Relaxed surfaces of Ag2MnCO2F6 (C2/m)

Miller indices refer to the conventional cell with roughly a = 7.9 Å, b = 8.0 Å, c = 5.1 Å, beta = 100.9°. A slab's termination, or an adsorbate's site, needn't be the most stable one. Unless it was free, the lattice is the bulk crystal's, which may come from another functional.

A (021) slab (8 Ag, 4 C, 24 F, 4 Mn and 8 O atoms, net moment 12 μB), relaxed in r2SCAN:
48
Lattice="7.0646 0 0 3.7185 7.1537 0 0 0 27.1088" pbc="T T F"
F 9.602 5.317 7.251
O 2.937 2.371 7.849
C 4.032 2.716 7.995
O 5.139 3.055 8.126
F 7.753 6.842 8.251
F 6.57 0.246 8.564
Mn 9.213 5.956 8.836
Ag 7.645 2.267 8.931
Ag 5.751 5.876 8.937
F 8.098 4.525 9.185
F 3.613 5.054 9.529
F 1.843 0.628 10.361
F 8.866 6.533 10.561
O 6.004 4.864 11.344
F 7.227 2.256 11.368
F 2.736 2.615 11.636
Ag 5.071 1.265 11.917
Mn 1.562 1.284 12.036
C 6.942 4.837 12.028
Ag 3.354 4.889 11.961
F 4.12 7.092 12.404
F 2.946 0.305 12.696
O 7.88 4.81 12.71
F 4.961 3.076 13.414
F 1.267 1.947 13.695
O 5.413 0.214 14.399
F 3.282 4.718 14.412
F 5.827 5.084 14.705
Ag 2.874 0.134 15.148
C 6.351 0.186 15.081
Mn 4.667 3.74 15.073
Ag 8.222 3.759 15.192
F 3.492 2.408 15.472
F 6.066 2.767 15.741
O 0.224 0.159 15.765
F 8.145 5.644 16.548
F 4.385 4.396 16.748
F 6.333 7.123 17.579
F 5.195 0.498 17.924
Ag 5.648 2.756 18.178
Ag 4.196 6.3 18.171
Mn 7.798 6.221 18.273
F 6.723 4.777 18.544
F 9.258 5.335 18.858
O 1.09 1.968 18.982
C 2.196 2.307 19.114
O 3.291 2.652 19.26
F 7.41 6.86 19.857

A (20-1) slab (8 Ag, 4 C, 24 F, 4 Mn and 8 O atoms, net moment 12 μB), relaxed in r2SCAN:
48
Lattice="7.0646 0 0 2.5097 6.6038 0 0 0 26.8698" pbc="T T F"
F 4.752 1.704 7.281
F 3.281 3.837 7.281
F 5.909 4.076 7.546
O 0.806 0.556 8.035
O 8.469 5.842 8.111
C 9.423 6.499 8.081
Mn 4.551 3.139 8.34
Ag 8.115 3.235 8.38
Ag 5.907 6.436 8.38
F 3.206 2.211 9.174
F 5.824 2.428 9.457
F 4.339 4.582 9.457
F 8.084 3.995 10.614
F 6.606 6.137 10.614
F 9.166 6.322 11.022
O 2.026 1.397 11.593
Ag 6.488 2.072 11.725
Ag 4.242 5.329 11.725
C 2.971 2.049 11.763
Mn 7.791 5.374 11.759
O 3.916 2.701 11.938
F 6.407 4.419 12.468
F 4.979 0.142 12.906
F 1.902 4.604 12.906
F 7.209 1.68 13.963
F 4.131 6.142 13.963
F 2.703 1.865 14.402
O 5.194 3.583 14.931
Mn 1.319 0.91 15.111
Ag 4.868 0.955 15.145
Ag 2.622 4.212 15.145
C 6.139 4.235 15.107
O 7.084 4.886 15.277
F 9.519 6.566 15.848
F 2.504 0.146 16.256
F 1.026 2.288 16.256
F 4.772 1.702 17.413
F 3.286 3.856 17.413
F 5.904 4.072 17.696
Ag 8.06 3.049 18.49
Mn 4.559 3.145 18.53
Ag 5.713 6.451 18.49
O 0.641 0.442 18.759
O 8.305 5.728 18.835
C 9.262 6.388 18.789
F 3.201 2.208 19.324
F 5.829 2.446 19.589
F 4.358 4.58 19.589

A (201) slab (8 Ag, 4 C, 24 F, 4 Mn and 8 O atoms, net moment 12 μB), relaxed in r2SCAN:
48
Lattice="8.0624 0 0 4.0712 6.959 0 0 0 26.457" pbc="T T F"
F 1.575 0.903 7.291
O 9.617 5.515 7.44
C 8.652 4.962 7.794
O 7.693 4.412 8.13
F 3.634 0.6 8.822
F 2.353 2.834 8.822
Mn 1.885 1.081 8.991
Ag 5.938 0.96 9.123
Ag 3.827 4.64 9.123
F 8.181 1.561 9.311
F 5.478 6.273 9.311
F 10.002 5.736 10.129
O 4.747 2.722 10.684
F 2.133 1.223 10.836
F 6.611 0.667 11.707
C 4.331 2.484 11.747
F 3.914 5.37 11.707
Ag 8.29 2.369 11.754
Ag 6.231 5.959 11.754
Mn 10.236 5.871 11.926
F 9.811 4.124 12.104
F 8.514 6.386 12.104
F 6.5 3.728 12.718
O 3.926 2.252 12.805
O 0.878 0.504 13.652
F 10.437 5.986 13.739
F 8.424 3.329 14.353
F 7.127 5.59 14.353
Mn 6.702 3.844 14.531
C 0.473 0.271 14.711
Ag 4.577 0.386 14.703
Ag 2.644 3.755 14.703
F 6.255 2.089 14.75
F 4.961 4.345 14.75
F 2.671 1.532 15.621
O 0.057 0.033 15.773
F 6.936 3.978 16.328
F 4.686 1.194 17.146
F 3.397 3.441 17.146
Ag 6.929 1.795 17.334
Ag 5.048 5.074 17.334
Mn 2.919 1.674 17.466
F 9.233 2.155 17.635
F 6.522 6.881 17.635
O 9.245 5.302 18.327
C 8.286 4.752 18.663
O 7.321 4.199 19.017
F 3.229 1.852 19.166

A (110) slab (8 Ag, 4 C, 24 F, 4 Mn and 8 O atoms, net moment 12 μB), relaxed in r2SCAN with the first 20 atoms held:
48
Lattice="5.0767 0 0 1.4865 11.1589 0 0 0 25.5525" pbc="T T F"
O 1.558 3.316 10.817
O 2.302 8.896 10.817
Ag 4.705 0.094 11.264
C 2.538 2.884 11.264
Ag 5.448 5.673 11.264
C 3.282 8.463 11.264
O 3.518 2.451 11.711
O 4.262 8.031 11.711
F 3.696 5.19 12.776
F 4.439 10.769 12.776
F 1.009 1.332 12.869
F 1.752 6.912 12.869
F 1.381 4.473 13.518
F 2.124 10.052 13.518
Mn 1.795 0.188 14.052
Ag 4.705 2.978 14.052
Mn 2.538 5.767 14.052
Ag 5.448 8.557 14.052
F 2.953 1.483 14.586
F 3.696 7.062 14.586
F 5.205 10.6 7.296
F 1.778 1.159 7.361
F 2.337 6.81 7.528
F 2.144 4.323 8.043
F 2.917 9.848 8.086
Ag 6.07 8.573 8.2
Ag 0.46 2.649 8.449
Mn 2.552 0.021 8.51
Mn 3.198 5.668 8.593
F 4.523 6.89 8.862
F 3.711 1.345 9.062
F 4.322 4.436 9.373
F 4.849 10.05 9.731
F 1.412 0.618 9.827
F 2.293 6.062 10.11
F 3.283 4.603 15.238
F 4.06 10.225 15.247
F 0.595 0.795 15.267
F 1.339 6.282 15.34
Ag 5.492 4.491 16.363
O 1.531 9.259 16.554
Ag 3.997 0.616 16.844
C 2.515 8.817 16.996
O 0.401 2.551 17.439
O 3.471 8.366 17.466
C 1.556 2.107 17.631
F 2.525 3.092 17.599
O 1.952 0.969 17.838
